Relaxed point defects in Be3Se2S (Cmc21)

Each is one defect in a periodic cell, named by the atoms that it adds and removes. Nearby atoms may have rearranged, and its site needn't be the most stable one. Unless it was free, the lattice is the bulk crystal's, which may come from another functional.

P in place of one Se atom (Be72PS24Se47, charge -1), relaxed in r2SCAN+rVV10:
144
Lattice="0 -12.3319 5.8743 10.6847 6.1659 5.8743 -10.6847 6.1659 5.8743" pbc="T T T"
S 0.004 1.008 2.203
Be -1.697 2.009 2.918
Be 0.004 -0.932 3.019
Be 1.706 2.012 3.037
S 0.002 -7.169 5.138
Se -1.763 -4.125 5.133
Se 1.762 -4.121 5.136
Se -3.579 -1.037 5.136
S 0.001 -0.999 5.141
Se 3.582 -1.029 5.137
Se -1.757 2.041 5.136
P 1.761 2.045 5.137
S -5.345 2.081 5.14
S 5.336 2.079 5.14
Se -7.104 5.13 5.13
Se -3.58 5.128 5.136
Se 3.572 5.125 5.135
Se 7.104 5.127 5.136
S 0.004 5.16 5.141
Be -1.706 -8.179 5.846
Be -3.632 -5.095 5.842
Be 3.631 -5.094 5.845
Be -1.695 -2.005 5.835
Be 1.713 -1.995 5.833
Be -7.052 1.072 5.842
Be -3.619 1.083 5.833
Be 3.527 1.135 5.802
Be 7.038 1.08 5.836
Be 1.705 4.032 5.803
Be -1.697 4.144 5.834
Be -8.975 4.158 5.846
Be 8.974 4.156 5.846
Be 1.709 -8.177 5.862
Be 0.002 -5.217 5.947
Be -5.339 -2.132 5.942
Be 5.326 -2.126 5.938
Be 0.108 1.009 5.904
Be -5.341 4.034 5.946
Be 5.326 4.026 5.935
Be 0.001 -11.382 5.961
Se -1.761 -8.21 8.068
Se 1.763 -8.218 8.07
S -0.001 -5.164 8.079
Se -3.579 -5.128 8.071
Se 3.582 -5.13 8.071
S -5.341 -2.079 8.077
S 5.341 -2.078 8.075
Se -1.761 -2.043 8.067
Se 1.763 -2.044 8.073
Se -7.106 1.041 8.07
Se -3.58 1.04 8.067
S 0.004 1.005 8.075
Se 3.579 1.041 8.064
Se 7.103 1.041 8.068
Se -8.922 4.123 8.068
S -5.345 4.087 8.078
Se -1.762 4.122 8.074
Se 1.76 4.121 8.065
S 5.34 4.086 8.079
Se 8.926 4.123 8.072
Se -7.113 7.208 8.069
Se -3.582 7.208 8.072
S 0.001 7.168 8.075
Se 3.582 7.204 8.067
Se 7.105 7.207 8.071
Be -3.627 -7.24 8.784
Be 3.622 -7.246 8.791
Be -1.707 -4.15 8.78
Be 1.71 -4.152 8.778
Be -7.051 -1.068 8.78
Be -3.629 -1.067 8.778
Be 3.632 -1.052 8.771
Be 7.048 -1.066 8.777
Be -8.976 2.02 8.783
Be -1.697 2.007 8.772
Be 1.712 2.014 8.765
Be 8.972 2.015 8.779
Be -7.052 5.111 8.791
Be -3.632 5.096 8.778
Be 3.618 5.086 8.772
Be 7.05 5.095 8.779
Be -1.71 8.174 8.778
Be 1.711 8.174 8.777
Be 0.013 -7.123 8.891
Be -5.341 -4.031 8.882
Be 5.338 -4.029 8.881
Be 0.002 -0.934 8.876
Be -5.34 2.136 8.883
Be 5.326 2.128 8.876
Be 0.014 5.209 8.875
Be -5.359 8.295 8.891
Be 5.343 8.298 8.881
Se -8.923 -4.121 11.008
S -5.343 -4.087 11.012
Se -1.763 -4.12 11.009
Se 1.764 -4.123 11.009
S 5.344 -4.084 11.014
Se 8.923 -4.122 11.005
Se -7.106 -1.038 11.005
Se -3.582 -1.039 11.008
S 0 -1.003 11.015
Se 3.581 -1.04 11.006
Se 7.106 -1.039 11.007
Se -1.764 2.046 11.008
Se 1.762 2.045 11.007
S -5.341 2.079 11.016
S 5.343 2.081 11.016
Se -3.582 5.129 11.009
Se 3.582 5.129 11.008
S -0.001 5.164 11.014
Se -1.76 8.211 11.007
Se 1.761 8.213 11.007
S 0 11.331 11.013
Be -7.051 -5.095 11.735
Be -3.634 -5.097 11.72
Be 3.636 -5.113 11.708
Be 7.052 -5.097 11.719
Be -1.709 -2.013 11.716
Be 1.71 -2.016 11.713
Be -3.633 1.071 11.717
Be 3.63 1.071 11.71
Be -1.713 4.156 11.713
Be 1.709 4.152 11.71
Be 0.001 -5.233 11.814
Be -5.346 -2.136 11.822
Be 5.343 -2.134 11.818
Be 0.002 0.951 11.815
Be -0.002 7.116 11.818
Se -1.763 -2.044 13.945
Se 1.761 -2.045 13.944
Se -3.582 1.038 13.945
Se 3.581 1.039 13.941
Se -1.764 4.123 13.944
Se 1.763 4.123 13.941
S -5.344 -2.08 13.95
S 5.344 -2.079 13.951
S 0 1.004 13.95
S 0 7.17 13.952
Be -3.639 -1.073 14.659
Be 3.633 -1.071 14.654
Be -1.711 2.013 14.654
Be 1.71 2.013 14.659
Be -0.001 -0.948 14.757
Be 0 5.219 14.757

P in place of one Se atom (Be72PS24Se47, charge +1), relaxed in r2SCAN+rVV10:
144
Lattice="0 -12.3319 5.8743 10.6847 6.1659 5.8743 -10.6847 6.1659 5.8743" pbc="T T T"
S -0.013 0.966 2.174
Be 1.739 1.886 2.908
Be -1.692 1.998 2.904
Be -0.05 -0.978 2.991
Se 3.157 -0.649 5.005
P 1.908 1.42 5.005
Se -1.786 -4.164 5.136
Se 1.763 -4.095 5.126
S -0.149 -1.096 5.13
Se -3.624 -1.041 5.134
Se -1.691 2.023 5.134
S -5.329 2.076 5.143
S 5.417 2.124 5.134
Se -7.11 5.114 5.111
Se -3.579 5.106 5.141
S -0.009 5.145 5.135
Se 3.6 5.104 5.128
Se 7.117 5.142 5.128
S 0.007 -7.176 5.15
Be -1.707 -8.183 5.847
Be 1.562 -2.012 5.849
Be -7.045 1.068 5.844
Be -3.606 1.069 5.837
Be -8.988 4.143 5.814
Be 8.974 4.147 5.837
Be -0.007 -11.399 5.929
Be 1.701 -8.207 5.869
Be -0.004 -5.221 5.944
Be -3.647 -5.121 5.856
Be 3.6 -5.102 5.864
Be -1.81 -2.073 5.858
Be 0.048 0.835 5.935
Be 7.083 1.093 5.874
Be -5.358 4.028 5.946
Be -1.718 4.118 5.859
Be -5.371 -2.134 5.956
Be 3.748 1.326 5.986
Be 5.39 4.053 5.969
Be 1.725 4.512 5.975
Be 5.634 -2.297 6.084
Se -8.961 4.113 8.037
Se -7.066 7.228 7.97
Se 1.755 -8.283 8.12
Se -1.764 -8.224 8.074
Se -3.587 -5.15 8.078
S 0 -5.181 8.075
Se 3.563 -5.146 8.081
S -5.36 -2.08 8.082
Se -1.79 -2.067 8.084
Se 1.74 -2.05 8.061
S 5.341 -2.095 8.095
Se -7.112 1.034 8.075
Se -3.591 1.043 8.067
S -0.013 0.977 8.074
Se 7.1 1.03 8.087
Se 3.601 1.056 8.129
S -5.391 4.103 8.101
Se -1.78 4.107 8.08
Se 1.749 4.104 8.079
S 5.34 4.084 8.089
Se 8.892 4.096 8.059
Se -3.582 7.194 8.068
S -0.011 7.163 8.079
Se 3.574 7.193 8.074
Se 7.109 7.205 8.074
Be -7.128 5.161 8.676
Be -3.639 -7.257 8.784
Be 3.612 -7.266 8.763
Be -1.719 -4.176 8.781
Be 1.696 -4.163 8.781
Be -7.068 -1.077 8.79
Be -3.651 -1.073 8.779
Be 3.603 -1.073 8.766
Be 7.064 -1.07 8.803
Be -8.981 2.013 8.769
Be -1.718 1.994 8.786
Be 1.686 1.969 8.78
Be 8.973 1.998 8.786
Be -3.66 5.087 8.761
Be 3.638 5.092 8.795
Be 7.047 5.098 8.785
Be -1.718 8.176 8.778
Be 1.704 8.173 8.777
Be 0.006 -7.139 8.862
Be 5.332 -4.069 8.897
Be -5.347 -4.038 8.866
Be -0.026 -0.964 8.889
Be -5.358 2.143 8.863
Be 5.361 2.145 8.927
Be -0.031 5.218 8.888
Be -5.333 8.306 8.859
Be 5.345 8.294 8.885
Se -8.933 -4.129 10.989
S -5.332 -4.085 10.989
Se -1.772 -4.132 11.007
Se 1.755 -4.132 11.008
S 5.336 -4.1 11.018
Se 8.921 -4.121 11.005
Se 7.095 -1.058 11.017
Se -7.124 -1.041 11.023
Se -3.594 -1.043 11.005
S -0.013 -1.013 11.015
Se 3.569 -1.05 10.993
Se -1.779 2.041 11.017
Se 1.744 2.039 11.002
S -5.379 2.094 11.015
S 5.337 2.076 11.039
Se 3.554 5.123 11.012
Se -3.619 5.153 11.001
S -0.022 5.157 11.012
Se -1.746 8.204 11.004
Se 1.767 8.196 10.999
S -0.008 11.318 10.996
Be -7.045 -5.095 11.644
Be -3.639 -5.112 11.711
Be 3.631 -5.088 11.727
Be 7.06 -5.091 11.723
Be -1.72 -2.02 11.718
Be 1.699 -2.018 11.715
Be -3.636 1.05 11.723
Be 3.619 1.063 11.713
Be -1.719 4.148 11.722
Be 1.688 4.147 11.719
Be -0.016 -5.201 11.827
Be -5.353 -2.139 11.811
Be 5.331 -2.146 11.818
Be -0.012 0.939 11.82
Be 0.007 7.109 11.823
S -5.347 -2.078 13.945
Se -1.771 -2.051 13.94
Se 1.753 -2.054 13.935
S 5.336 -2.093 13.946
Se -3.587 1.03 13.947
S -0.012 0.996 13.945
Se 3.571 1.029 13.934
Se -1.769 4.113 13.945
Se 1.752 4.117 13.943
S -0.001 7.16 13.954
Be 3.625 -1.082 14.638
Be 1.699 2.005 14.642
Be -3.636 -1.079 14.651
Be -0.009 -0.956 14.746
Be -1.714 2.005 14.658
Be -0.001 5.211 14.764

P in place of one Se atom (Be72PS24Se47, atomic moments summing to 0.6 μB), loosely relaxed in r2SCAN+rVV10:
144
Lattice="0 -12.3319 5.8743 10.6847 6.1659 5.8743 -10.6847 6.1659 5.8743" pbc="T T T"
S 0.002 0.998 2.187
Be -1.69 2.013 2.897
Be 0.001 -0.943 3.008
Be 1.691 2.02 2.969
S 0.001 -7.171 5.135
Se -1.765 -4.13 5.13
Se 1.763 -4.13 5.129
Se -3.574 -1.041 5.133
S -0.005 -1.032 5.138
Se 3.551 -1.012 5.128
Se -1.69 2.041 5.127
S -5.319 2.081 5.138
P 1.674 2.072 5.09
S 5.299 2.094 5.138
Se -7.099 5.126 5.133
Se -3.565 5.119 5.133
Se 3.591 5.14 5.133
Se 7.109 5.131 5.13
S 0.028 5.152 5.135
Be -1.707 -8.177 5.841
Be 1.714 -8.177 5.845
Be -3.635 -5.097 5.84
Be 3.633 -5.096 5.842
Be -1.708 -2.025 5.844
Be 1.701 -2.027 5.842
Be -7.039 1.069 5.844
Be -3.601 1.061 5.843
Be 7.031 1.074 5.845
Be 1.762 4.083 5.83
Be -8.973 4.154 5.842
Be -1.678 4.152 5.837
Be 8.977 4.157 5.841
Be 0.004 -11.385 5.944
Be -0.001 -5.222 5.944
Be -5.341 -2.132 5.948
Be 5.338 -2.125 5.949
Be 3.601 1.081 5.875
Be -5.334 4.034 5.945
Be 5.342 4.047 5.943
Be 0.107 0.902 5.956
Se -1.757 -8.208 8.065
Se 1.765 -8.21 8.058
S 0.001 -5.163 8.074
Se -3.582 -5.127 8.067
Se 3.58 -5.125 8.067
S -5.34 -2.078 8.077
S 5.333 -2.073 8.075
Se -1.761 -2.048 8.073
Se 1.759 -2.048 8.07
Se -7.1 1.04 8.069
Se -3.574 1.041 8.066
S 0.005 0.991 8.089
Se 7.094 1.043 8.069
Se 3.564 1.052 8.072
Se -8.921 4.123 8.066
S -5.343 4.093 8.077
Se -1.756 4.123 8.067
Se 1.771 4.122 8.071
S 5.344 4.094 8.077
Se 8.924 4.124 8.068
Se -7.113 7.215 8.073
Se -3.585 7.206 8.069
S 0.003 7.171 8.074
Se 3.586 7.208 8.072
Se 7.111 7.209 8.071
Be -3.626 -7.237 8.779
Be 3.628 -7.237 8.779
Be -1.708 -4.157 8.78
Be 1.709 -4.156 8.779
Be -7.049 -1.069 8.781
Be -3.629 -1.07 8.779
Be 3.62 -1.067 8.778
Be 7.045 -1.065 8.779
Be -8.974 2.016 8.776
Be -1.701 2.012 8.777
Be 1.692 2.026 8.792
Be 8.973 2.018 8.777
Be -7.057 5.111 8.773
Be -3.629 5.098 8.776
Be 3.629 5.096 8.783
Be 7.056 5.099 8.779
Be -1.71 8.179 8.775
Be 1.713 8.18 8.776
Be 0.014 -7.119 8.881
Be -5.342 -4.031 8.883
Be 5.338 -4.03 8.88
Be -0.001 -0.95 8.891
Be -5.34 2.141 8.878
Be 5.336 2.148 8.884
Be 0.009 5.218 8.876
Be -5.355 8.306 8.877
Be 5.35 8.303 8.88
Se -8.919 -4.121 11.005
S -5.338 -4.087 11.013
Se -1.757 -4.127 11.006
Se 1.768 -4.117 11.005
S 5.345 -4.082 11.012
Se 8.926 -4.12 11.004
Se -7.099 -1.038 11.005
Se -3.578 -1.036 11.005
S 0 -1.004 11.02
Se 3.579 -1.036 11.006
Se 7.102 -1.038 11.005
Se 1.757 2.049 11.015
S -5.347 2.091 11.011
Se -1.762 2.051 11.006
S 5.339 2.082 11.013
Se -3.592 5.134 11.006
Se 3.584 5.129 11.011
S -0.001 5.166 11.011
Se -1.774 8.214 11.003
Se 1.766 8.21 11.004
S 0.003 11.327 11.009
Be -7.052 -5.092 11.722
Be -3.628 -5.099 11.715
Be 3.637 -5.094 11.716
Be 7.057 -5.09 11.715
Be -1.707 -2.015 11.718
Be 1.71 -2.011 11.719
Be -3.631 1.076 11.716
Be 3.629 1.073 11.719
Be -1.711 4.159 11.718
Be 1.709 4.157 11.722
Be 0.016 -5.226 11.815
Be -5.338 -2.134 11.818
Be 5.344 -2.134 11.817
Be -0.002 0.949 11.823
Be -0.003 7.115 11.818
S -5.341 -2.076 13.948
S 5.346 -2.076 13.949
Se -1.761 -2.043 13.944
Se 1.766 -2.041 13.946
Se -3.582 1.044 13.942
Se 3.581 1.041 13.944
Se -1.768 4.128 13.944
Se 1.762 4.125 13.947
S -0.002 7.172 13.948
S -0.001 1.006 13.953
Be -3.633 -1.068 14.65
Be 3.637 -1.068 14.654
Be -1.711 2.016 14.653
Be 1.71 2.015 14.656
Be 0.002 -0.948 14.755
Be -0.001 5.221 14.755
